Relaxed crystal structures

BaCo4N2 (Immm), relaxed in r2SCAN:
{"group": "Immm", "cell": {"a": 4.839, "b": 5.134, "c": 10.978}, "sites": [["Ba", "2a", 0, 0, 0], ["Co", "8k", 0.25, 0.25, 0.25], ["N", "4j", 0.5, 0, 0.2052]]}

BaCo4N2 (Cmmm), relaxed in r2SCAN:
{"group": "Cmmm", "cell": {"a": 3.422, "b": 14.69, "c": 3.475}, "sites": [["Ba", "2a", 0, 0, 0], ["Co", "4i", 0, 0.3094, 0], ["Co", "4j", 0, 0.1877, 0.5], ["N", "4j", 0, 0.3762, 0.5]]}

BaCo4N2 (I41/amd), relaxed in r2SCAN:
{"group": "I4_1/amd", "origin": 1, "cell": {"a": 3.621, "c": 29.782}, "sites": [["Ba", "4a", 0, 0, 0], ["Co", "8e", 0, 0, 0.0991], ["Co", "8e", 0, 0, 0.4104], ["N", "8e", 0, 0, 0.1756]]}

BaCo4N2 (P-1), relaxed in r2SCAN:
{"group": "P-1", "cell": {"a": 4.267, "b": 4.279, "c": 19.057, "alpha": 91.79, "beta": 90.24, "gamma": 120.2}, "sites": [["Ba", "1a", 0, 0, 0], ["Ba", "2i", 0.7731, 0.2859, 0.1887], ["N", "2i", 0.3163, 0.7067, 0.0743], ["N", "2i", 0.4598, 0.5728, 0.1076], ["N", "2i", 0.1314, 0.9512, 0.2728], ["Co", "2i", 0.4727, 0.9628, 0.3407], ["Co", "2i", 0.813, 0.6385, 0.3411], ["Co", "2i", 0.1496, 0.2982, 0.3402], ["Co", "2i", 0.1596, 0.9889, 0.4454], ["Co", "2i", 0.4919, 0.6554, 0.4477], ["Co", "2i", 0.8269, 0.3233, 0.4469]]}

BaCo4N2 (P-1), relaxed in r2SCAN:
{"group": "P-1", "cell": {"a": 4.271, "b": 4.298, "c": 37.704, "alpha": 88.85, "beta": 91.49, "gamma": 120.23}, "sites": [["Ba", "2i", 0.3903, 0.639, 0.0465], ["Ba", "2i", 0.1737, 0.1097, 0.1393], ["Ba", "2i", 0.9442, 0.3684, 0.2347], ["N", "2i", 0.073, 0.9307, 0.0084], ["N", "2i", 0.7078, 0.2345, 0.0845], ["N", "2i", 0.8553, 0.5139, 0.1013], ["N", "2i", 0.4862, 0.8121, 0.1775], ["N", "2i", 0.629, 0.6734, 0.1945], ["N", "2i", 0.2929, 0.0113, 0.2775], ["Co", "2i", 0.6275, 0.0042, 0.3116], ["Co", "2i", 0.9684, 0.681, 0.312], ["Co", "2i", 0.3037, 0.3391, 0.3116], ["Co", "2i", 0.3091, 0.0064, 0.3646], ["Co", "2i", 0.642, 0.6725, 0.3656], ["Co", "2i", 0.9755, 0.3387, 0.3652], ["Co", "2i", 0.9852, 0.0039, 0.4191], ["Co", "2i", 0.318, 0.6696, 0.4191], ["Co", "2i", 0.6525, 0.337, 0.4191], ["Co", "2i", 0.6616, 0.0011, 0.473], ["Co", "2i", 0.995, 0.668, 0.473], ["Co", "2i", 0.3285, 0.3346, 0.473]]}

BaCo4N2 (P1), relaxed in r2SCAN:
{"group": "P1", "cell": {"a": 4.254, "b": 4.296, "c": 19.188, "alpha": 91.71, "beta": 89.43, "gamma": 119.98}, "sites": [["Ba", "1a", 0, 0, 0], ["Ba", "1a", 0.7556, 0.2712, 0.1865], ["Ba", "1a", 0.2417, 0.7303, 0.8229], ["N", "1a", 0.3093, 0.7019, 0.0754], ["N", "1a", 0.4508, 0.5667, 0.1087], ["N", "1a", 0.6913, 0.2953, 0.9263], ["N", "1a", 0.5498, 0.4361, 0.893], ["N", "1a", 0.0889, 0.9688, 0.2664], ["N", "1a", 0.2552, 0.7872, 0.2782], ["Co", "1a", 0.7169, 0.8419, 0.3439], ["Co", "1a", 1.0389, 0.5095, 0.3572], ["Co", "1a", 0.3785, 0.1806, 0.3528], ["Co", "1a", 0.381, 0.8573, 0.4568], ["Co", "1a", 0.7073, 0.5258, 0.4565], ["Co", "1a", 1.0393, 0.1844, 0.456], ["Co", "1a", 1.0449, 0.8757, 0.5633], ["Co", "1a", 0.3775, 0.5407, 0.5641], ["Co", "1a", 0.7095, 0.2069, 0.5639], ["Co", "1a", 0.7176, 0.8932, 0.6679], ["Co", "1a", 1.043, 0.5561, 0.6651], ["Co", "1a", 0.381, 0.2285, 0.6684]]}

BaCo4N2 (P-1), relaxed in r2SCAN:
{"group": "P-1", "cell": {"a": 4.302, "b": 4.332, "c": 25.372, "alpha": 90.35, "beta": 89.19, "gamma": 120.51}, "sites": [["Ba", "2i", 0.3797, 0.7396, 0.0687], ["Ba", "2i", 0.1264, 0.0156, 0.2061], ["N", "2i", 0.0722, 0.1401, 0.0123], ["N", "2i", 0.6809, 0.4483, 0.1249], ["N", "2i", 0.8194, 0.3095, 0.1496], ["N", "2i", 0.8778, 0.0141, 0.3205], ["Co", "2i", 0.4491, 0.6351, 0.3012], ["Co", "2i", 0.8168, 0.3817, 0.3007], ["Co", "2i", 0.5195, 0.0071, 0.3818], ["Co", "2i", 0.8548, 0.678, 0.3804], ["Co", "2i", 0.1833, 0.3348, 0.3806], ["Co", "2i", 0.8378, 0.0027, 0.4599], ["Co", "2i", 0.1712, 0.6691, 0.4597], ["Co", "2i", 0.5057, 0.3373, 0.4597]]}

BaCo4N2 (I-4m2), relaxed in r2SCAN:
{"group": "I-4m2", "cell": {"a": 6.395, "c": 6.248}, "sites": [["Ba", "2b", 0, 0, 0.5], ["N", "2a", 0, 0, 0], ["N", "2c", 0, 0.5, 0.25], ["Co", "8i", 0.2742, 0, 0.9233]]}

BaCo4N2 (C2/m), relaxed in r2SCAN:
{"group": "C2/m", "cell": {"a": 7.889, "b": 3.624, "c": 27.085, "beta": 91.84}, "sites": [["Ba", "4i", 0.0217, 0, 0.2931], ["Ba", "4i", 0.3406, 0, 0.4315], ["Co", "4i", 0.0493, 0, 0.9573], ["Co", "4i", 0.1475, 0, 0.8724], ["Co", "4i", 0.1477, 0, 0.1559], ["Co", "4i", 0.2513, 0, 0.7886], ["Co", "4i", 0.2503, 0, 0.0715], ["Co", "4i", 0.349, 0, 0.9861], ["Co", "4i", 0.446, 0, 0.9016], ["Co", "4i", 0.4573, 0, 0.181], ["N", "4i", 0.0634, 0, 0.4875], ["N", "4i", 0.2565, 0, 0.6491], ["N", "4i", 0.2782, 0, 0.2259], ["N", "4i", 0.3828, 0, 0.6241]]}
